Relaxed structures: Pm-3m HoRh(110) on I4/mcm Ni2B(101)

6 cells of HoRh(110) on 6 of Ni2B(101), with [1-1-2] along [1-1-1]; the film is strained by +3.1% and −4.2% in the plane and +0.7% along its normal. The learned potential PET-MAD placed the film on the substrate, for up to three pairs of terminations. DFT then relaxed up to 6 Å on each side of the interface, with the rest of the substrate held and the rest of the film rigid, and the same atoms of each slab alone.

The interface (42 B, 30 Ho, 84 Ni and 30 Rh atoms), relaxed in r2SCAN+rVV10:
186
Lattice="-8.1275 0 0 0.8161 -11.7508 0 0 0 35.84" pbc="T T F"
Ni -5.322 -8.2 7.02
Ni -1.258 -8.2 7.02
Ni -4.239 -4.283 7.02
Ni -0.175 -4.283 7.02
Ni -7.22 -0.366 7.02
Ni -3.156 -0.366 7.02
B -5.41 -10.293 7.262
B -1.347 -10.293 7.262
B -4.328 -6.376 7.262
B -0.264 -6.376 7.262
B -7.309 -2.459 7.262
B -3.245 -2.459 7.262
Ni -7.401 -9.845 7.417
Ni -3.337 -9.845 7.417
Ni -6.318 -5.928 7.417
Ni -2.254 -5.928 7.417
Ni -5.236 -2.011 7.417
Ni -1.172 -2.011 7.417
Ni -4.456 -11.651 8.49
Ni -0.392 -11.651 8.49
Ni -7.437 -7.734 8.49
Ni -3.373 -7.734 8.49
Ni -6.354 -3.817 8.49
Ni -2.291 -3.817 8.49
B -6.499 -11.12 8.754
B -2.435 -11.12 8.754
B -5.416 -7.203 8.754
B -1.352 -7.203 8.754
B -4.334 -3.286 8.754
B -0.27 -3.286 8.754
Ni -5.458 -9.317 9.082
Ni -1.395 -9.317 9.082
Ni -4.376 -5.4 9.082
Ni -0.312 -5.4 9.082
Ni -7.357 -1.483 9.082
Ni -3.293 -1.483 9.082
Ni -3.458 -9.865 10.132
Ni 0.606 -9.865 10.132
Ni -6.439 -5.948 10.132
Ni -2.376 -5.948 10.132
Ni -5.357 -2.031 10.132
Ni -1.293 -2.031 10.132
B -6.499 -8.037 10.372
B -2.435 -8.037 10.372
B -5.416 -4.12 10.372
B -1.353 -4.12 10.372
B -4.334 -0.203 10.372
B -0.27 -0.203 10.372
Ni -5.545 -11.457 10.633
Ni -1.481 -11.457 10.633
Ni -4.463 -7.54 10.633
Ni -0.399 -7.54 10.633
Ni -7.444 -3.623 10.633
Ni -3.38 -3.623 10.633
Ni -5.554 -9.372 11.715
Ni -1.491 -9.372 11.715
Ni -4.472 -5.455 11.715
Ni -0.408 -5.455 11.715
Ni -7.453 -1.538 11.715
Ni -3.389 -1.538 11.715
B -3.522 -8.867 11.975
B 0.541 -8.867 11.975
B -6.504 -4.95 11.975
B -2.44 -4.95 11.975
B -5.421 -1.033 11.975
B -1.357 -1.033 11.975
Ni -3.577 -10.96 12.236
Ni 0.487 -10.96 12.236
Ni -6.558 -7.043 12.236
Ni -2.494 -7.043 12.236
Ni -5.476 -3.126 12.236
Ni -1.412 -3.126 12.236
Ni -5.633 -11.534 13.325
Ni -1.568 -11.528 13.295
Ni -4.553 -7.605 13.308
Ni -0.496 -7.609 13.298
Ni -7.527 -3.683 13.349
Ni -3.474 -3.715 13.339
B -7.6 -5.742 13.547
B -4.608 -9.711 13.557
B -0.536 -9.698 13.58
B -3.54 -5.794 13.639
B -6.497 -1.871 13.576
B -2.438 -1.872 13.589
Ni -6.629 -9.219 13.834
Ni -2.58 -9.185 13.81
Ni -1.508 -5.277 13.831
Ni -5.536 -5.235 13.843
Ni -4.471 -1.376 13.836
Ni -0.389 -1.369 13.845
Ni -6.666 -7.083 14.772
Ni -3.652 -11.036 14.893
Ni 0.425 -11.04 14.908
Ni -2.557 -7.111 14.894
Ni -1.477 -3.204 14.894
Ni -5.587 -3.191 14.979
B -1.619 -10.502 15.101
B -0.559 -6.61 15.135
B -3.514 -2.686 15.148
B -4.61 -6.567 15.164
B -5.705 -10.536 15.252
B -7.63 -2.691 15.256
Ni -4.702 -8.753 15.406
Ni -0.532 -8.705 15.424
Ni -2.429 -0.815 15.436
Ni -7.724 -4.82 15.489
Ni -6.536 -0.895 15.455
Ni -3.595 -4.732 15.562
Ni -2.621 -9.227 16.387
B -5.703 -7.414 16.462
Ni -4.492 -1.454 16.459
Ni -1.617 -5.536 16.625
Ni -0.418 -1.352 16.64
B -6.706 -11.335 16.682
Ni -5.66 -5.409 16.651
B -2.683 -11.361 16.763
Ni -6.642 -9.323 16.817
B -0.655 -3.497 16.806
Ni 0.449 -7.055 16.89
Ni -3.714 -7.043 16.945
B -4.718 -3.496 16.856
Ni -2.533 -2.787 16.923
Ni -4.653 -10.876 17.024
Ni -0.742 -10.69 16.959
Ni -6.774 -3.164 17.058
B -1.628 -7.539 17.258
Rh -3.074 -0.696 18.628
Rh -0.193 -8.53 18.837
Ho -0.054 -5.371 18.793
Ho -5.812 -1.461 18.798
Ho -2.723 -9.555 18.924
Rh -0.559 -2.585 18.907
Ho -5.529 -7.474 18.968
Ho -3.076 -3.888 19.002
Ho 0.282 -11.446 19.106
Rh -2.644 -6.641 19.126
Rh -5.609 -4.441 19.064
Rh -5.411 -10.284 19.289
Ho -1.367 -7.511 21.335
Ho -7.113 -3.51 21.31
Ho -1.881 -1.665 21.348
Ho -3.856 -11.439 21.371
Rh -1.233 -10.453 21.393
Ho -6.736 -9.395 21.443
Rh -4.057 -8.474 21.428
Rh -6.894 -6.447 21.383
Ho -4.258 -5.57 21.438
Rh -1.587 -4.587 21.399
Rh -4.481 -2.611 21.379
Rh -7.315 -0.635 21.437
Ho 0.206 -11.412 23.774
Rh -5.28 -10.433 23.774
Ho -2.639 -9.454 23.774
Rh 0.002 -8.475 23.774
Ho -5.484 -7.496 23.774
Rh -2.843 -6.516 23.774
Ho -0.202 -5.537 23.774
Rh -5.688 -4.558 23.774
Ho -3.047 -3.579 23.774
Rh -0.406 -2.599 23.774
Ho -5.892 -1.62 23.774
Rh -3.251 -0.641 23.774
Ho -3.856 -11.412 26.2
Ho -6.701 -9.454 26.2
Ho -1.419 -7.495 26.2
Ho -4.264 -5.537 26.2
Ho -7.109 -3.578 26.2
Ho -1.827 -1.62 26.2
Rh -1.218 -10.432 26.274
Rh -4.063 -8.474 26.274
Rh -6.908 -6.515 26.274
Rh -1.626 -4.557 26.274
Rh -4.471 -2.598 26.274
Rh -7.316 -0.64 26.274
Rh -5.282 -10.435 28.412
Rh 0.001 -8.477 28.412
Rh -2.844 -6.519 28.412
Rh -5.69 -4.56 28.412
Rh -0.407 -2.602 28.412
Rh -3.252 -0.643 28.412
Ho 0.206 -11.409 28.735
Ho -2.639 -9.451 28.735
Ho -5.484 -7.492 28.735
Ho -0.202 -5.534 28.735
Ho -3.047 -3.575 28.735
Ho -5.892 -1.617 28.735

The strained slab of Pm-3m HoRh(110) alone (30 Ho and 30 Rh atoms), relaxed in r2SCAN+rVV10:
60
Lattice="-8.1275 0 0 0.8161 -11.7508 0 0 0 23.04" pbc="T T F"
Ho 0.211 -11.432 6.631
Ho -2.635 -9.474 6.631
Ho -5.48 -7.516 6.631
Ho -0.197 -5.557 6.631
Ho -3.042 -3.599 6.632
Ho -5.888 -1.64 6.631
Rh -5.276 -10.455 6.963
Rh 0.006 -8.496 6.962
Rh -2.839 -6.539 6.962
Rh -5.684 -4.58 6.963
Rh -0.401 -2.621 6.962
Rh -3.247 -0.663 6.962
Ho -3.852 -11.434 9.12
Rh -1.211 -10.454 9.098
Ho -6.697 -9.475 9.12
Rh -4.056 -8.496 9.098
Ho -1.415 -7.517 9.12
Rh -6.902 -6.537 9.098
Ho -4.26 -5.559 9.12
Rh -1.619 -4.579 9.098
Ho -7.105 -3.6 9.12
Rh -4.464 -2.621 9.098
Ho -1.823 -1.641 9.12
Rh -7.309 -0.662 9.098
Ho 0.212 -11.434 11.523
Rh -5.275 -10.455 11.523
Ho -2.634 -9.476 11.523
Rh 0.008 -8.496 11.523
Ho -5.479 -7.517 11.523
Rh -2.838 -6.538 11.523
Ho -0.196 -5.559 11.523
Rh -5.683 -4.579 11.523
Ho -3.042 -3.6 11.523
Rh -0.4 -2.621 11.523
Ho -5.887 -1.642 11.523
Rh -3.246 -0.662 11.523
Ho -3.85 -11.433 13.95
Ho -6.696 -9.475 13.95
Ho -1.413 -7.516 13.95
Ho -4.258 -5.558 13.95
Ho -7.104 -3.599 13.95
Ho -1.821 -1.641 13.95
Rh -1.212 -10.454 14.023
Rh -4.058 -8.495 14.023
Rh -6.903 -6.537 14.023
Rh -1.62 -4.578 14.023
Rh -4.465 -2.62 14.023
Rh -7.311 -0.661 14.023
Rh -5.276 -10.457 16.161
Rh 0.006 -8.498 16.161
Rh -2.839 -6.54 16.161
Rh -5.684 -4.582 16.161
Rh -0.402 -2.623 16.161
Rh -3.247 -0.665 16.161
Ho 0.212 -11.431 16.484
Ho -2.633 -9.472 16.484
Ho -5.478 -7.514 16.484
Ho -0.196 -5.555 16.484
Ho -3.041 -3.597 16.484
Ho -5.886 -1.638 16.484
